Relaxed surfaces of SnSb2 (P4/mmm)

Miller indices refer to the conventional cell with roughly a = 3.1 Å, c = 9.2 Å. A slab's termination, or an adsorbate's site, needn't be the most stable one. Unless it was free, the lattice is the bulk crystal's, which may come from another functional.

A (001) slab (4 Sb and 2 Sn atoms), relaxed in r2SCAN+rVV10:
6
Lattice="3.0589 0 0 0 3.0589 0 0 0 29.605" pbc="T T F"
Sb 0 0 7.175
Sn 0 0 10.145
Sb 0 0 13.269
Sb 0 0 16.336
Sn 0 0 19.46
Sb 0 0 22.43

A (100) slab (10 Sb and 5 Sn atoms), relaxed in r2SCAN+rVV10:
15
Lattice="3.0589 0 0 0 9.1853 0 0 0 26.5156" pbc="T T F"
Sb 0 3.051 7.195
Sb 0 6.135 7.195
Sn 0 0 7.301
Sb 0 3.04 10.113
Sb 0 6.145 10.113
Sn 0 0 10.235
Sn 0 0 13.258
Sb 0 3.067 13.258
Sb 0 6.119 13.258
Sn 0 0 16.281
Sb 0 3.04 16.402
Sb 0 6.145 16.402
Sn 0 0 19.215
Sb 0 3.051 19.32
Sb 0 6.135 19.32

A (201) slab (40 Sb and 20 Sn atoms), relaxed in r2SCAN+rVV10:
60
Lattice="3.0589 0 0 0 37.2473 0 0 0 29.3668" pbc="T T F"
Sn 0 37.168 7.335
Sb 0 2.838 7.719
Sb 0 21.528 7.841
Sb 0 6.029 8.186
Sb 0 24.456 8.24
Sn 0 8.987 8.743
Sn 0 27.546 8.809
Sb 0 12.074 9.135
Sb 0 30.544 9.186
Sb 0 15.096 9.493
Sb 0 33.647 9.66
Sn 0 18.07 10.23
Sn 0 36.633 10.218
Sb 0 2.458 10.612
Sb 0 21.03 10.668
Sb 0 5.52 11.039
Sb 0 24.135 11.165
Sn 0 8.546 11.659
Sn 0 27.117 11.717
Sb 0 11.559 11.989
Sb 0 30.162 12.09
Sb 0 14.705 12.458
Sb 0 33.242 12.547
Sn 0 17.659 13.173
Sn 0 36.265 13.199
Sb 0 2.019 13.711
Sb 0 20.645 13.897
Sb 0 5.043 14.18
Sb 0 23.641 14.228
Sn 0 8.06 14.649
Sn 0 26.675 14.718
Sb 0 11.095 15.139
Sb 0 29.692 15.186
Sb 0 14.09 15.47
Sb 0 32.716 15.656
Sn 0 17.076 16.194
Sn 0 35.717 16.168
Sb 0 1.493 16.82
Sb 0 20.031 16.909
Sb 0 4.573 17.277
Sb 0 23.176 17.378
Sn 0 7.618 17.65
Sn 0 26.19 17.707
Sb 0 10.6 18.201
Sb 0 29.215 18.328
Sb 0 13.705 18.699
Sb 0 32.278 18.755
Sn 0 16.665 19.137
Sn 0 35.349 19.149
Sb 0 1.088 19.707
Sb 0 19.639 19.873
Sb 0 4.191 20.181
Sb 0 22.662 20.231
Sn 0 7.189 20.558
Sn 0 25.748 20.624
Sb 0 10.279 21.127
Sb 0 28.706 21.181
Sb 0 13.207 21.526
Sb 0 31.898 21.648
Sn 0 34.814 22.032

A (101) slab (20 Sb and 10 Sn atoms), relaxed in r2SCAN+rVV10:
30
Lattice="3.0589 0 0 0 19.3626 0 0 0 28.791" pbc="T T F"
Sn 0 19.16 7.46
Sb 0 2.701 8.141
Sb 0 12.558 8.261
Sb 0 15.375 9
Sb 0 5.755 9.116
Sn 0 8.71 9.978
Sn 0 18.321 10.271
Sb 0 1.904 10.945
Sb 0 11.596 10.977
Sb 0 4.907 11.883
Sb 0 14.601 11.896
Sn 0 7.837 12.805
Sn 0 17.379 13.12
Sb 0 0.984 13.946
Sb 0 10.618 14.012
Sb 0 3.865 14.845
Sb 0 13.593 14.779
Sn 0 6.832 15.671
Sn 0 16.374 15.986
Sb 0 9.611 16.895
Sb 0 19.305 16.908
Sb 0 2.944 17.846
Sb 0 12.615 17.814
Sn 0 5.891 18.52
Sn 0 15.502 18.813
Sb 0 18.456 19.675
Sb 0 8.836 19.791
Sb 0 11.654 20.53
Sb 0 2.148 20.65
Sn 0 5.052 21.331
